Relaxed crystal structures

BaCu2Ga (R-3m), relaxed in r2SCAN:
{"group": "R-3m", "cell": {"a": 4.276, "c": 17.022}, "sites": [["Ba", "3b", 0, 0, 0.5], ["Ga", "3a", 0, 0, 0], ["Cu", "6c", 0, 0, 0.3148]]}

NaCu2Ge (R-3m), relaxed in PBE:
{"group": "R-3m", "cell": {"a": 4.207, "c": 15.638}, "sites": [["Na", "3b", 0, 0, 0.5], ["Ge", "3a", 0, 0, 0], ["Cu", "6c", 0, 0, 0.3159]]}

NaCu2Si (R-3m), relaxed in PBE:
{"group": "R-3m", "cell": {"a": 4.11, "c": 15.592}, "sites": [["Na", "3b", 0, 0, 0.5], ["Si", "3a", 0, 0, 0], ["Cu", "6c", 0, 0, 0.3162]]}

NaCu2Si (R-3m), relaxed in r2SCAN:
{"group": "R-3m", "cell": {"a": 4.068, "c": 15.432}, "sites": [["Na", "3b", 0, 0, 0.5], ["Si", "3a", 0, 0, 0], ["Cu", "6c", 0, 0, 0.3171]]}

KCu2Si (R-3m), relaxed in r2SCAN:
{"group": "R-3m", "cell": {"a": 4.109, "c": 17.735}, "sites": [["K", "3b", 0, 0, 0.5], ["Si", "3a", 0, 0, 0], ["Cu", "6c", 0, 0, 0.3221]]}

CsCu2Si (R-3m), relaxed in r2SCAN:
{"group": "R-3m", "cell": {"a": 4.131, "c": 19.719}, "sites": [["Cs", "3b", 0, 0, 0.5], ["Si", "3a", 0, 0, 0], ["Cu", "6c", 0, 0, 0.3247]]}

RbCu2Si (R-3m), relaxed in PBEsol:
{"group": "R-3m", "cell": {"a": 4.106, "c": 18.417}, "sites": [["Rb", "3b", 0, 0, 0.5], ["Si", "3a", 0, 0, 0], ["Cu", "6c", 0, 0, 0.3228]]}

RbKCu4Si2 (R-3m), relaxed in r2SCAN:
{"group": "R-3m", "cell": {"a": 4.116, "c": 36.377}, "sites": [["K", "3a", 0, 0, 0], ["Rb", "3b", 0, 0, 0.5], ["Si", "6c", 0, 0, 0.2521], ["Cu", "6c", 0, 0, 0.0865], ["Cu", "6c", 0, 0, 0.4094]]}

RbKCu4Si2 (P-6m2), relaxed in r2SCAN:
{"group": "P-6m2", "cell": {"a": 4.12, "c": 12.123}, "sites": [["K", "1c", "1/3", "2/3", 0], ["Rb", "1f", "2/3", "1/3", 0.5], ["Si", "2g", 0, 0, 0.2433], ["Cu", "2h", "1/3", "2/3", 0.2597], ["Cu", "2i", "2/3", "1/3", 0.2282]]}

RbKCu4Si2 (P3m1), relaxed in r2SCAN:
{"group": "P3m1", "cell": {"a": 4.062, "c": 13.172}, "sites": [["Si", "1b", "1/3", "2/3", 0.6206], ["Si", "1c", "2/3", "1/3", 0.3477], ["Cu", "1c", "2/3", "1/3", 0.5295], ["Cu", "1b", "1/3", "2/3", 0.4387], ["Cu", "1a", 0, 0, 0.5865], ["Cu", "1a", 0, 0, 0.384], ["K", "1c", "2/3", "1/3", 0.7994], ["Rb", "1b", "1/3", "2/3", 0.1566]]}
